Relaxed structures: Au(111) on SiO2(111) (α-cristobalite structure)

The metal film is strained to fit the substrate, and the learned potential PET-MAD placed it. DFT then relaxed the substrate's upper half and the film's two nearest planes, with the rest of the film rigid.

The strained film alone (52 Au atoms), relaxed in r2SCAN+rVV10:
52
Lattice="3.4627 7.5825 0 -10.388 7.5825 0 0 0 31.9184" pbc="T T F"
Au 0.061 2.359 19.526
Au -2.9 2.854 19.532
Au -0.693 5.233 19.525
Au -3.731 5.75 19.535
Au -6.633 6.394 19.52
Au -9.515 7.1 19.532
Au 1.324 7.517 19.522
Au -1.592 8.115 19.527
Au -4.522 8.691 19.532
Au -7.442 9.262 19.522
Au -2.359 11.066 19.523
Au -5.298 11.591 19.535
Au -8.209 12.163 19.527
Au -0.488 0.643 21.725
Au -1.256 3.55 21.726
Au -4.177 4.101 21.736
Au 0.91 5.857 21.747
Au -2.042 6.447 21.723
Au -4.966 7.017 21.74
Au 0.054 8.771 21.732
Au -2.856 9.363 21.724
Au -5.792 9.946 21.738
Au -3.657 12.278 21.729
Au -6.565 12.901 21.704
Au -7.889 7.612 21.759
Au -8.698 10.525 21.753
Au -1.742 1.841 23.922
Au 0.389 4.175 23.922
Au -2.541 4.758 23.922
Au -5.471 5.341 23.922
Au 2.52 6.508 23.922
Au -0.41 7.091 23.922
Au -3.34 7.674 23.922
Au -6.27 8.258 23.922
Au -9.2 8.841 23.922
Au -1.209 10.007 23.922
Au -4.139 10.591 23.922
Au -7.069 11.174 23.922
Au -4.938 13.507 23.922
Au -0.055 2.425 26.289
Au -2.985 3.008 26.289
Au 2.076 4.758 26.289
Au -0.854 5.341 26.289
Au -3.784 5.924 26.289
Au -6.714 6.508 26.289
Au -9.644 7.091 26.289
Au 1.277 7.674 26.289
Au -1.653 8.257 26.289
Au -4.583 8.841 26.289
Au -7.513 9.424 26.289
Au -2.452 11.174 26.289
Au -5.382 11.757 26.289

The substrate's slab alone (64 O and 32 Si atoms), relaxed in r2SCAN+rVV10:
96
Lattice="3.4627 7.5825 0 -10.388 7.5825 0 0 0 31.9184" pbc="T T F"
O -2.411 3.784 5.529
O -7.701 6.009 5.5
O -0.775 6.009 5.5
O -5.874 11.367 5.529
Si -2.127 5.378 5.773
Si -5.589 12.96 5.773
O -1.011 1.303 6.311
O -3.414 6.261 6.253
O -4.474 8.885 6.311
O -6.877 13.843 6.253
Si -2.056 2.553 6.587
Si -5.518 10.136 6.587
O -6.952 9.458 6.882
O -0.027 9.458 6.882
Si -3.734 7.641 7.12
Si 3.191 7.641 7.12
O -9.209 8.147 7.672
O -2.284 8.147 7.672
O 1.288 3.142 7.768
O -1.386 3.483 7.755
O -2.175 10.724 7.768
O -4.848 11.066 7.755
Si -8.193 9.394 7.913
Si -1.268 9.394 7.913
O -4.711 7.22 8.347
O 2.214 7.22 8.347
Si 0.019 3.789 8.517
Si -3.444 11.372 8.517
O -6.625 5.366 8.651
O 0.3 5.366 8.651
Si -5.535 6.3 9.413
Si 1.39 6.3 9.413
O -7.479 9.394 9.361
O -0.554 9.394 9.361
O -0.203 3.077 9.958
O -3.666 10.66 9.958
O -4.538 5.367 10.265
O 2.387 5.367 10.265
O -6.409 7.231 10.412
O 0.516 7.231 10.412
Si -6.932 8.723 10.718
Si -0.007 8.723 10.718
O -2.21 4.555 10.861
O -5.673 12.137 10.861
Si -1.303 3.244 11.119
Si -4.766 10.826 11.119
O -2.21 1.932 11.377
O -5.673 9.515 11.377
Si -3.463 5.339 11.508
Si -6.925 12.921 11.508
O -8.101 8.747 11.8
O -1.176 8.747 11.8
O -2.889 6.787 11.879
O -6.351 14.37 11.879
O -0.466 3.417 12.506
O -3.929 11 12.506
O -4.311 4.766 12.754
Si -8.896 7.754 12.78
Si -1.971 7.754 12.78
O -7.774 12.349 12.754
O 0.463 1.091 13.596
O -3 8.673 13.596
O -7.862 6.953 13.718
O -0.937 6.953 13.718
Si 0.001 2.612 13.821
Si -3.461 10.195 13.821
Si -4.858 4.79 14.292
Si 2.067 4.79 14.292
O 1.197 3.441 14.521
O -2.266 11.024 14.521
O -1.276 2.414 14.793
O -5.704 6.073 14.797
O 1.221 6.073 14.797
O -4.738 9.996 14.792
O -3.446 4.674 15.104
O -6.909 12.257 15.104
Si -7.223 6.8 15.224
Si -0.298 6.8 15.224
O -6.441 8.196 15.828
O 0.484 8.196 15.828
O -0.936 5.356 15.924
O -4.398 12.939 15.924
O -8.724 7.7 15.954
O -1.798 7.7 15.954
Si -1.893 1.751 16.117
Si -5.355 9.334 16.117
Si -2.371 4.687 16.299
Si -5.834 12.27 16.299
Si -10.008 7.342 16.724
Si -3.083 7.342 16.724
O -2.29 3.155 16.928
O -5.752 10.738 16.928
O -0.72 0.872 16.973
O -4.183 8.455 16.973
O -3.132 5.852 17.315
O -6.595 13.434 17.315

The strained film alone (52 Au atoms), relaxed in r2SCAN+rVV10:
52
Lattice="3.4627 7.5825 0 -10.388 7.5825 0 0 0 31.9184" pbc="T T F"
Au 0.019 0.11 19.718
Au -0.78 3.026 19.718
Au -3.71 3.61 19.718
Au 1.351 5.359 19.718
Au -1.579 5.943 19.718
Au -4.509 6.526 19.718
Au -7.439 7.109 19.718
Au 0.552 8.276 19.718
Au -2.378 8.859 19.718
Au -5.308 9.442 19.718
Au -8.238 10.026 19.718
Au -3.178 11.775 19.718
Au -6.107 12.359 19.718
Au -1.268 1.338 21.927
Au 0.863 3.671 21.927
Au -2.067 4.254 21.927
Au -4.997 4.837 21.927
Au 0.064 6.587 21.927
Au -2.866 7.17 21.927
Au -5.796 7.753 21.927
Au -8.726 8.337 21.927
Au -0.735 9.503 21.927
Au -3.665 10.087 21.927
Au -6.595 10.67 21.927
Au -4.464 13.003 21.927
Au -7.394 13.586 21.927
Au 0.376 1.978 24.115
Au -2.554 2.561 24.115
Au -0.423 4.894 24.115
Au -3.353 5.478 24.115
Au -6.283 6.061 24.115
Au 1.708 7.227 24.115
Au -1.222 7.811 24.115
Au -4.152 8.394 24.115
Au -7.082 8.977 24.115
Au -2.021 10.727 24.115
Au -4.951 11.31 24.115
Au -7.881 11.894 24.115
Au -5.75 14.227 24.115
Au -0.068 0.228 26.482
Au -0.867 3.145 26.482
Au -3.797 3.728 26.482
Au 1.264 5.478 26.482
Au -1.666 6.061 26.482
Au -4.596 6.644 26.482
Au -7.526 7.227 26.482
Au 0.465 8.394 26.482
Au -2.465 8.977 26.482
Au -5.395 9.56 26.482
Au -8.325 10.144 26.482
Au -3.264 11.894 26.482
Au -6.194 12.477 26.482
